Relaxed structures from a DFT study of interstitial Li next to interstitial O in Si (Fd-3m)

They can include metastable forms, forms that only their symmetry keeps from distorting, and reference structures, such as a clean host or a free molecule. Many lattices were held, and may come from another functional. Learned potentials proposed many of the starting structures, and made any amorphous part.

A supercell with the defect (1 Li, 1 O and 64 Si atoms, charge +1), relaxed in r2SCAN:
66
Lattice="10.8884 0 0 0 0 10.8885 0 -10.8885 0" pbc="T T T"
Si 6.1 -10.203 0.695
Si 3.417 -7.472 0.699
Si 8.82 -7.447 0.708
Si 0.677 -4.766 0.67
Si 6.111 -4.752 0.683
Si 3.381 -2.034 0.668
Si 0.627 -10.108 0.809
Si 8.754 -2.077 0.771
Si 2.033 -6.121 2.038
Si 4.754 -3.382 2.033
Si 10.214 -3.404 2.047
Si 2.016 -0.679 2.038
Si 4.752 -8.848 2.058
Si 10.164 -8.763 2.122
Si 7.466 -6.094 2.06
Si 7.447 -0.662 2.079
Si 3.389 -10.22 3.401
Si 8.832 -10.205 3.428
Si 0.684 -7.461 3.432
Si 6.12 -7.486 3.408
Si 3.413 -4.776 3.381
Si 8.844 -4.751 3.414
Si 0.677 -2.046 3.407
Si 6.124 -2.044 3.403
Si 2.055 -3.424 4.731
Si 4.804 -0.667 4.724
Si 2.043 -8.848 4.765
Si 7.47 -8.848 4.776
Si 4.768 -6.125 4.761
Si 10.209 -6.12 4.756
Si 7.493 -3.384 4.772
Si 10.203 -0.69 4.764
Si 3.516 -2.103 6.013
Si 0.691 -10.233 6.11
Si 6.128 -10.222 6.139
Si 3.412 -7.501 6.116
Si 8.83 -7.47 6.108
Si 0.706 -4.808 6.088
Si 6.147 -4.776 6.116
Si 8.859 -2.038 6.146
Si 2.201 -0.754 7.327
Si 10.222 -3.481 7.417
Si 4.763 -8.849 7.484
Si 10.171 -8.825 7.472
Si 2.056 -6.149 7.472
Si 7.491 -6.123 7.494
Si 4.797 -3.424 7.474
Si 7.491 -0.682 7.511
Si 0.928 -2.274 8.6
Li 0.686 -10.355 8.842
Si 3.417 -10.233 8.838
Si 0.678 -7.479 8.85
Si 6.095 -7.461 8.843
Si 3.44 -4.809 8.823
Si 8.72 -10.106 8.896
Si 8.858 -4.768 8.852
Si 6.121 -2.046 8.851
O 0.1 -1.125 9.434
Si 2.052 -8.827 10.247
Si 4.77 -6.123 10.208
Si 10.201 -6.129 10.217
Si 2.111 -3.48 10.194
Si 7.479 -3.407 10.201
Si 4.765 -0.689 10.213
Si 7.407 -8.762 10.251
Si 9.921 -0.463 10.493

A supercell with the defect (1 Li, 1 O and 64 Si atoms, charge +1), relaxed in HSE06:
66
Lattice="10.8884 0 0 0 0 10.8885 0 -10.8885 0" pbc="T T T"
Si 6.101 -10.203 0.696
Si 3.418 -7.473 0.7
Si 8.818 -7.448 0.71
Si 0.676 -4.767 0.673
Si 6.111 -4.752 0.684
Si 3.381 -2.035 0.673
Si 0.629 -10.112 0.806
Si 8.76 -2.076 0.768
Si 2.034 -6.123 2.038
Si 4.755 -3.384 2.034
Si 10.214 -3.405 2.049
Si 2.017 -0.679 2.041
Si 4.752 -8.849 2.06
Si 10.164 -8.766 2.119
Si 7.466 -6.094 2.062
Si 7.452 -0.662 2.077
Si 3.387 -10.219 3.404
Si 8.834 -10.206 3.429
Si 0.683 -7.463 3.432
Si 6.12 -7.488 3.411
Si 3.413 -4.778 3.383
Si 8.842 -4.751 3.416
Si 0.676 -2.047 3.41
Si 6.127 -2.043 3.4
Si 2.054 -3.425 4.732
Si 4.806 -0.666 4.722
Si 2.042 -8.847 4.768
Si 7.471 -8.849 4.777
Si 4.768 -6.125 4.763
Si 10.207 -6.122 4.756
Si 7.492 -3.383 4.773
Si 10.203 -0.69 4.767
Si 3.52 -2.106 6.009
Si 0.692 -10.235 6.113
Si 6.127 -10.222 6.14
Si 3.411 -7.5 6.118
Si 8.831 -7.472 6.11
Si 0.706 -4.811 6.087
Si 6.147 -4.777 6.117
Si 8.857 -2.038 6.148
Si 2.208 -0.758 7.324
Si 10.221 -3.484 7.415
Si 4.763 -8.848 7.484
Si 10.171 -8.828 7.477
Si 2.055 -6.149 7.474
Si 7.491 -6.124 7.495
Si 4.798 -3.425 7.476
Si 7.489 -0.68 7.513
Si 0.924 -2.27 8.596
Li 0.715 -10.362 8.825
Si 3.419 -10.234 8.839
Si 6.09 -7.458 8.843
Si 3.434 -4.803 8.824
Si 8.715 -10.101 8.899
Si 0.677 -7.481 8.853
Si 8.858 -4.77 8.854
Si 6.12 -2.047 8.853
O 0.081 -1.106 9.393
Si 2.053 -8.828 10.248
Si 4.766 -6.118 10.208
Si 10.201 -6.13 10.219
Si 2.105 -3.473 10.198
Si 7.48 -3.407 10.202
Si 4.765 -0.69 10.216
Si 7.402 -8.757 10.252
Si 9.923 -0.458 10.484

A supercell with the defect (1 Li, 1 O and 64 Si atoms, charge +1), relaxed in PBEsol:
66
Lattice="10.8884 0 0 0 0 10.8885 0 -10.8885 0" pbc="T T T"
Si 6.102 -10.204 0.693
Si 3.42 -7.472 0.7
Si 8.819 -7.444 0.71
Si 0.677 -4.767 0.67
Si 6.108 -4.75 0.685
Si 3.379 -2.031 0.669
Si 0.627 -10.105 0.807
Si 8.749 -2.089 0.776
Si 2.034 -6.123 2.036
Si 4.752 -3.378 2.033
Si 10.217 -3.408 2.05
Si 2.014 -0.678 2.037
Si 4.753 -8.85 2.059
Si 10.161 -8.759 2.124
Si 7.464 -6.091 2.062
Si 7.448 -0.662 2.078
Si 3.386 -10.221 3.401
Si 8.833 -10.207 3.427
Si 0.686 -7.46 3.434
Si 6.12 -7.487 3.408
Si 3.414 -4.776 3.38
Si 8.841 -4.749 3.416
Si 0.677 -2.045 3.409
Si 6.124 -2.043 3.403
Si 2.054 -3.425 4.731
Si 4.806 -0.663 4.723
Si 7.469 -8.851 4.775
Si 2.043 -8.848 4.767
Si 4.768 -6.123 4.76
Si 10.208 -6.119 4.755
Si 7.493 -3.379 4.775
Si 10.203 -0.689 4.765
Si 3.522 -2.108 6.007
Si 0.692 -10.233 6.113
Si 6.129 -10.223 6.142
Si 3.414 -7.5 6.115
Si 8.829 -7.47 6.104
Si 0.708 -4.81 6.088
Si 6.149 -4.777 6.115
Si 8.859 -2.035 6.149
Si 2.207 -0.752 7.322
Si 10.219 -3.484 7.416
Si 4.762 -8.849 7.484
Si 10.171 -8.825 7.47
Si 2.056 -6.152 7.472
Si 7.492 -6.125 7.494
Si 4.798 -3.425 7.475
Si 7.492 -0.681 7.514
Si 0.935 -2.279 8.592
Li 0.688 -10.357 8.839
Si 3.415 -10.233 8.837
Si 0.678 -7.482 8.85
Si 6.093 -7.46 8.84
Si 3.438 -4.809 8.82
Si 8.721 -10.101 8.896
Si 8.858 -4.771 8.853
Si 6.12 -2.045 8.851
O 0.099 -1.12 9.43
Si 2.054 -8.828 10.247
Si 4.77 -6.122 10.207
Si 10.202 -6.132 10.217
Si 2.113 -3.481 10.198
Si 7.476 -3.41 10.199
Si 4.765 -0.688 10.213
Si 7.405 -8.757 10.254
Si 9.909 -0.461 10.504

A supercell with the defect (1 Li, 1 O and 64 Si atoms, charge +1), relaxed in RPBE:
66
Lattice="10.8884 0 0 0 0 10.8885 0 -10.8885 0" pbc="T T T"
Si 6.1 -10.203 0.694
Si 3.42 -7.47 0.7
Si 8.82 -7.445 0.709
Si 0.677 -4.765 0.67
Si 6.11 -4.751 0.684
Si 3.38 -2.033 0.668
Si 0.629 -10.104 0.809
Si 8.746 -2.083 0.779
Si 2.033 -6.121 2.037
Si 4.753 -3.38 2.033
Si 10.215 -3.405 2.048
Si 2.015 -0.678 2.036
Si 4.752 -8.849 2.059
Si 10.161 -8.76 2.124
Si 7.465 -6.092 2.061
Si 7.444 -0.66 2.083
Si 3.387 -10.22 3.401
Si 8.833 -10.205 3.429
Si 0.686 -7.461 3.433
Si 6.12 -7.486 3.408
Si 3.414 -4.776 3.38
Si 8.843 -4.749 3.414
Si 0.677 -2.044 3.407
Si 6.123 -2.045 3.404
Si 2.054 -3.424 4.73
Si 4.805 -0.663 4.724
Si 2.043 -8.848 4.766
Si 7.469 -8.849 4.776
Si 4.768 -6.123 4.76
Si 10.208 -6.12 4.753
Si 7.494 -3.381 4.773
Si 10.203 -0.689 4.765
Si 3.52 -2.107 6.009
Si 0.691 -10.232 6.112
Si 6.129 -10.222 6.141
Si 3.414 -7.5 6.115
Si 8.828 -7.468 6.105
Si 0.709 -4.812 6.085
Si 6.148 -4.776 6.115
Si 8.86 -2.037 6.147
Si 2.206 -0.751 7.323
Si 10.22 -3.487 7.412
Si 4.763 -8.849 7.484
Si 10.17 -8.824 7.47
Si 2.056 -6.152 7.471
Si 7.491 -6.122 7.495
Si 4.798 -3.425 7.475
Si 7.492 -0.681 7.512
Si 0.938 -2.287 8.59
Li 0.687 -10.354 8.839
Si 3.416 -10.231 8.838
Si 0.678 -7.481 8.849
Si 6.095 -7.461 8.84
Si 3.442 -4.812 8.82
Si 8.72 -10.101 8.895
Si 8.858 -4.768 8.853
Si 6.12 -2.045 8.851
O 0.095 -1.136 9.437
Si 2.054 -8.826 10.248
Si 4.772 -6.123 10.208
Si 10.202 -6.131 10.217
Si 2.117 -3.485 10.196
Si 7.478 -3.408 10.2
Si 4.765 -0.688 10.213
Si 7.406 -8.759 10.253
Si 9.908 -0.458 10.506
